Relaxed surfaces of GaTi4N3 (P63/mmc)

Miller indices refer to the conventional cell with roughly a = 3.0 Å, c = 23.2 Å. A slab's termination, or an adsorbate's site, needn't be the most stable one. Unless it was free, the lattice is the bulk crystal's, which may come from another functional.

A (0001) slab with Ga beyond the crystal's formula (Ga3N6Ti8), relaxed in r2SCAN:
17
Lattice="2.9882 0 0 -1.4941 2.5879 0 0 0 37.7887" pbc="T T F"
Ga 1.494 0.863 7.339
Ti 0 0 9.521
N 0 1.725 10.669
Ti 1.494 0.863 11.87
N 0 0 13.12
Ti 0 1.725 14.382
N 1.494 0.863 15.588
Ti 0 0 16.722
Ga 0 1.725 18.894
Ti 0 0 21.067
N 1.494 0.863 22.2
Ti 0 1.725 23.406
N 0 0 24.668
Ti 1.494 0.863 25.919
N 0 1.725 27.119
Ti 0 0 28.268
Ga 1.494 0.863 30.449

A (0001) slab with Ga4N2Ti4 beyond the crystal's formula (Ga8N14Ti20), relaxed in r2SCAN:
42
Lattice="2.9882 0 0 0 5.1757 0 0 0 49.333" pbc="T T F"
Ga 0 1.599 9.803
Ga 1.494 4.187 9.803
Ti 1.494 0.737 11.942
Ti 0 3.324 11.942
N 1.494 2.462 13.115
N 0 5.05 13.115
Ti 0 1.6 14.354
Ti 1.494 4.188 14.354
N 1.494 0.737 15.586
N 0 3.325 15.586
Ti 1.494 2.463 16.734
Ti 0 5.051 16.734
Ga 0 1.601 18.894
Ga 1.494 4.188 18.894
Ti 1.494 2.464 21.067
Ti 0 5.052 21.067
N 1.494 0.739 22.204
N 0 3.327 22.204
Ti 0 1.601 23.409
Ti 1.494 4.189 23.409
N 1.494 2.464 24.667
N 0 5.052 24.667
Ti 1.494 0.74 25.924
Ti 0 3.327 25.924
N 0 1.602 27.129
N 1.494 4.19 27.129
Ti 1.494 2.465 28.266
Ti 0 5.053 28.266
Ga 1.494 0.741 30.439
Ga 0 3.329 30.439
Ti 1.494 2.467 32.599
Ti 0 5.055 32.599
N 0 1.605 33.747
N 1.494 4.193 33.747
Ti 1.494 0.742 34.979
Ti 0 3.33 34.979
N 1.494 2.467 36.218
N 0 5.055 36.218
Ti 2.988 1.605 37.391
Ti 1.495 4.193 37.391
Ga 1.491 0.742 39.529
Ga 0.003 3.33 39.529

A (0001) slab with N3Ti4 beyond the crystal's formula (Ga2N9Ti12), relaxed in r2SCAN:
23
Lattice="2.9882 0 0 -1.4941 2.5879 0 0 0 44.9924" pbc="T T F"
Ti 0 0 7.376
N 0 1.725 8.494
Ti 1.494 0.863 9.702
N 0 0 10.965
Ti 0 1.725 12.213
N 1.494 0.863 13.417
Ti 0 0 14.559
Ga 0 1.725 16.726
Ti 0 0 18.896
N 1.494 0.863 20.034
Ti 0 1.725 21.239
N 0 0 22.496
Ti 1.494 0.863 23.754
N 0 1.725 24.958
Ti 0 0 26.096
Ga 1.494 0.863 28.267
Ti 0 0 30.434
N 0 1.725 31.575
Ti 1.494 0.863 32.78
N 0 0 34.027
Ti 0 1.725 35.291
N 1.494 0.863 36.499
Ti 0 0 37.617
